Relaxed structures: WTeSe on GaSe

In the stack, the two sheets are strained by up to about 3% to share a cell.

The stack (Ga14Se23Te9W9), relaxed in r2SCAN+rVV10:
55
Lattice="10.0937 0 0 -5.0469 8.7414 0 0 0 25.7862" pbc="T T F"
Se 4.326 0.83 7.021
Se 0.721 2.081 7.024
Se 7.211 3.331 7.021
Se 3.604 4.579 7.02
Se 0 5.828 7.024
Se -3.604 7.076 7.023
Se 2.884 8.325 7.024
Ga 0 -0.001 8.164
Ga 6.488 1.252 8.16
Ga 2.887 2.497 8.16
Ga -0.72 3.747 8.162
Ga 5.766 4.993 8.16
Ga 2.164 6.244 8.163
Ga -1.443 7.492 8.163
Ga 6.485 1.248 10.599
Ga 2.887 2.501 10.598
Ga -0.722 3.748 10.6
Ga 5.77 4.993 10.598
Ga 2.163 6.243 10.601
Ga -1.441 7.493 10.602
Ga 5.046 8.739 10.6
Se 4.325 0.831 11.742
Se 0.727 2.08 11.725
Se 7.211 3.333 11.739
Se 3.608 4.578 11.742
Se 0.003 5.828 11.745
Se -3.609 7.07 11.736
Se 2.878 8.329 11.734
Se 0.305 2.113 15.307
Se 3.672 2.117 15.291
Se 7.039 2.106 15.294
Se -1.375 5.026 15.289
Se 1.989 5.027 15.289
Se 5.359 5.027 15.287
Se -3.051 7.947 15.296
Se 0.311 7.94 15.287
Se 3.681 7.937 15.299
W 0.312 0.17 16.933
W 3.677 0.173 16.927
W 7.039 0.167 16.928
W -1.376 3.085 16.93
W 1.991 3.086 16.929
W 5.357 3.084 16.925
W -3.054 5.999 16.926
W 0.308 5.998 16.925
W 3.675 5.995 16.926
Te 0.309 2.114 18.811
Te 3.675 2.113 18.808
Te 7.037 2.112 18.808
Te -1.373 5.028 18.808
Te 1.991 5.027 18.808
Te 5.357 5.026 18.807
Te -3.052 7.94 18.809
Te 0.31 7.939 18.807
Te 3.674 7.938 18.81
